Relaxed point defects in Ca2BiAsO6 (Cmc21)

Each is one defect in a periodic cell, named by the atoms that it adds and removes. Nearby atoms may have rearranged, and its site needn't be the most stable one. Unless it was free, the lattice is the bulk crystal's, which may come from another functional.

O in place of one Ca atom (As8Bi8Ca15O49, charge -4), loosely relaxed in r2SCAN:
80
Lattice="-8.8721 0 5.5515 -8.8721 0 -5.5515 0 -11.9266 0" pbc="T T T"
O -10.122 -5.9 -4.257
O -7.373 -6.025 -4.237
O -8.958 -2.244 -4.169
O -10.202 -9.237 -3.963
O -5.958 -3.17 -3.638
O -9.076 -11.422 -3.531
O -7.119 -9.711 -3.324
As -8.807 -9.715 -2.959
Ca -7.295 -0.933 -3.043
Bi -4.543 -10.879 -2.836
Ca -6.427 -7.582 -2.78
Ca -11.074 -7.441 -2.83
Bi -8.668 -4.917 -2.799
Ca -10.593 -1.134 -2.76
O -8.745 -7.903 -2.554
O -14.476 -0.336 -1.561
O -5.846 -0.073 -1.466
O -11.877 -11.791 -1.369
O -7.351 -5.969 -1.409
O -10.14 -5.81 -1.413
O -13.341 -3.73 -1.374
O -3.148 -0.058 -1.409
O -9.003 -10.021 -1.253
O -4.463 -3.786 -1.323
O -14.486 -8.791 -1.113
O -2.981 -8.94 -0.957
O -8.707 -0.776 -0.981
O -4.283 -6.577 -0.897
O -11.734 -8.631 -0.825
O -13.269 -6.395 -0.839
O -7.704 -3.282 -0.77
O -10.447 -2.797 -0.826
O -5.756 -8.849 -0.738
As -13.239 -8.017 -0.291
As -4.289 -8.153 -0.221
Bi -8.84 -7.089 -0.172
As -8.94 -2.272 -0.225
Ca -7.16 -10.67 -0.096
Ca -15.013 -4.767 -0.051
Ca -1.537 -10.84 -0.012
Bi -17.677 -7.152 0.038
Ca -2.707 -4.83 -0.034
Ca -11.583 -4.708 -0.032
Ca -6.145 -4.748 0.022
Bi -13.15 -1.13 -0.022
Bi -4.496 -1.08 0.001
Ca -10.668 -10.517 0.083
O -5.872 -11.889 1.297
O -10.232 -5.954 1.321
O -7.486 -6.016 1.34
O -14.498 -0.151 1.297
O -11.87 -11.87 1.39
O -13.333 -8.161 1.403
O -3.156 -0.006 1.362
O -4.202 -8.113 1.475
O -8.95 -2.215 1.475
O -8.849 -11.295 1.834
O -10.17 -8.941 1.836
O -13.206 -5.344 1.827
O -4.473 -5.286 1.771
O -7.395 -9.032 1.859
O -12.03 -2.966 1.905
O -5.89 -3.018 1.869
O -3.076 -2.987 1.859
As -8.807 -9.72 2.524
As -13.377 -3.801 2.532
As -4.467 -3.727 2.486
Ca -11.569 -7.244 2.708
Ca -6.068 -7.245 2.686
Bi -4.498 -10.884 2.802
Bi -8.841 -5.003 2.757
Ca -10.682 -1.278 2.769
Ca -7.209 -1.206 2.762
O -10.169 -6.128 4.117
O -7.46 -6.087 4.108
O -8.892 -9.657 4.193
O -9.023 -0.781 4.471
O -10.333 -3.084 4.627
O -7.54 -3.031 4.643
As -8.953 -2.302 5.242

O in place of one Ca atom (As8Bi8Ca15O49, charge -3, atomic moments summing to 0.9 μB), loosely relaxed in r2SCAN:
80
Lattice="-8.8721 0 5.5515 -8.8721 0 -5.5515 0 -11.9266 0" pbc="T T T"
O -10.168 -5.91 -4.252
O -7.402 -5.994 -4.245
O -8.974 -2.274 -4.167
O -10.091 -9.226 -3.859
O -5.975 -3.201 -3.636
O -8.96 -11.466 -3.5
O -7.025 -9.642 -3.297
As -8.678 -9.829 -2.937
Ca -7.236 -1.181 -2.904
Bi -4.595 -10.903 -2.839
O -8.83 -7.892 -2.784
Ca -6.305 -7.489 -2.811
Ca -11.181 -7.396 -2.792
Bi -8.74 -4.933 -2.808
Ca -10.604 -1.163 -2.78
Bi -13.352 -10.87 -2.712
O -14.509 -0.269 -1.503
O -11.874 -11.835 -1.391
O -7.424 -6.028 -1.431
O -10.176 -5.842 -1.401
O -13.361 -3.755 -1.395
O -5.855 -0.09 -1.416
O -3.143 -0.033 -1.421
O -4.485 -3.802 -1.33
O -8.892 -9.917 -1.233
O -14.508 -8.781 -1.109
O -2.904 -8.91 -0.897
O -11.74 -8.715 -0.852
O -4.303 -6.603 -0.95
O -13.216 -6.436 -0.883
O -7.636 -3.099 -0.876
O -8.826 -0.687 -0.907
O -5.701 -8.892 -0.767
O -10.405 -2.848 -0.849
As -13.221 -8.053 -0.307
As -4.267 -8.159 -0.226
As -8.945 -2.232 -0.224
Ca -1.532 -10.822 -0.054
Bi -8.899 -7.066 -0.052
Ca -15.027 -4.747 -0.061
Ca -7.1 -10.66 -0.035
Ca -10.599 -10.609 0.043
Bi -17.68 -7.127 0.024
Ca -2.74 -4.82 -0.042
Ca -11.607 -4.706 -0.041
Ca -6.208 -4.711 -0.019
Bi -13.188 -1.135 -0.013
Bi -4.449 -1.065 0.022
O -5.82 -11.893 1.345
O -7.533 -5.98 1.332
O -10.242 -5.94 1.337
O -11.897 -11.874 1.363
O -3.1 -11.876 1.353
O -13.298 -8.163 1.389
O -14.541 -0.25 1.379
O -4.203 -8.098 1.472
O -8.941 -2.251 1.476
O -4.517 -5.282 1.73
O -8.816 -11.291 1.843
O -7.393 -9 1.848
O -10.151 -8.943 1.79
O -13.251 -5.381 1.822
O -3.108 -2.986 1.849
O -12.042 -3.005 1.895
O -5.926 -3.013 1.861
As -8.797 -9.708 2.513
As -13.39 -3.833 2.526
As -4.504 -3.732 2.464
Ca -11.548 -7.271 2.72
Ca -6.069 -7.218 2.684
Bi -8.858 -4.944 2.795
Ca -10.707 -1.286 2.757
Ca -7.206 -1.186 2.786
O -10.178 -6.097 4.118
O -7.468 -6.057 4.098
O -8.896 -9.622 4.179
O -9.06 -0.763 4.486
O -10.341 -3.084 4.615
O -7.556 -3.006 4.632
As -8.972 -2.289 5.243

O in place of one Bi atom (As8Bi7Ca16O49, charge -5), loosely relaxed in r2SCAN:
80
Lattice="-8.8721 0 5.5515 -8.8721 0 -5.5515 0 -11.9266 0" pbc="T T T"
O -8.844 -8.934 -4.435
O -8.872 -2.294 -4.156
O -10.399 -5.894 -4.079
O -7.349 -5.894 -4.085
O -8.885 -11.59 -3.624
As -8.876 -9.944 -3.02
O -10.721 -9.802 -3.042
O -7.027 -9.846 -2.992
Ca -6.546 -7.576 -2.893
Ca -11.233 -7.548 -2.871
Bi -8.873 -5.023 -2.924
Bi -13.124 -10.782 -2.767
Bi -4.615 -10.791 -2.764
Ca -10.566 -1.243 -2.828
Ca -7.18 -1.237 -2.835
O -14.614 -11.819 -1.389
O -3.126 -11.82 -1.383
O -7.531 -6.162 -1.423
O -10.216 -6.148 -1.415
O -13.304 -3.727 -1.364
O -4.442 -3.728 -1.367
O -11.922 -0.082 -1.426
O -5.813 -0.098 -1.429
O -8.888 -9.608 -1.283
O -8.864 -0.608 -0.975
O -13.32 -6.476 -0.883
O -4.416 -6.47 -0.877
O -14.754 -8.768 -0.833
O -12.006 -8.841 -0.773
O -5.739 -8.838 -0.78
O -2.993 -8.769 -0.833
O -10.274 -2.888 -0.832
O -7.471 -2.899 -0.833
Ca -7.113 -10.593 -0.153
As -13.371 -8.03 -0.19
As -4.376 -8.028 -0.193
As -8.869 -2.149 -0.224
Ca -10.635 -10.592 -0.126
Ca -11.538 -4.793 -0.138
Ca -6.206 -4.805 -0.146
Ca -15.111 -4.726 -0.004
Ca -2.633 -4.727 -0.002
Bi -13.316 -1.054 0.012
Bi -4.423 -1.055 0.018
Ca -16.057 -10.473 0.116
Ca -1.681 -10.468 0.113
Bi -8.876 -7.087 0.052
O -12 -11.777 1.319
O -5.741 -11.766 1.31
O -10.228 -5.921 1.3
O -7.523 -5.919 1.297
O -14.681 -0.023 1.33
O -3.06 -0.022 1.339
O -13.398 -8.055 1.511
O -4.358 -8.054 1.508
O -8.871 -2.048 1.465
O -8.871 -11.252 1.696
O -13.106 -5.197 1.726
O -4.644 -5.196 1.729
O -10.284 -8.966 1.861
O -7.463 -8.96 1.855
O -14.687 -2.995 1.874
O -3.059 -2.997 1.878
O -11.939 -2.78 1.92
O -5.805 -2.773 1.922
As -8.871 -9.707 2.454
As -13.255 -3.687 2.489
As -4.493 -3.686 2.492
Ca -11.553 -7.083 2.778
Ca -6.197 -7.084 2.774
Ca -10.641 -1.066 2.766
Ca -7.103 -1.056 2.759
Bi -8.877 -4.823 2.86
O -10.379 -5.735 3.995
O -7.366 -5.733 3.99
O -8.866 -9.807 4.12
O -10.292 -2.772 4.624
O -7.451 -2.773 4.622
O -8.872 -0.507 4.615
As -8.87 -2.096 5.26
